Relaxed structures: bilayer NbF4

The layers stand free in vacuum.

One layer alone (4 F and 1 Nb atoms), relaxed in r2SCAN+rVV10:
5
Lattice="4.1161 0 0 0 4.1161 0 0 0 21.6" pbc="T T F"
F 2.058 2.058 10.892
F 2.058 0 12.751
F 0 2.058 12.751
Nb 2.058 2.058 12.751
F 2.058 2.058 14.61
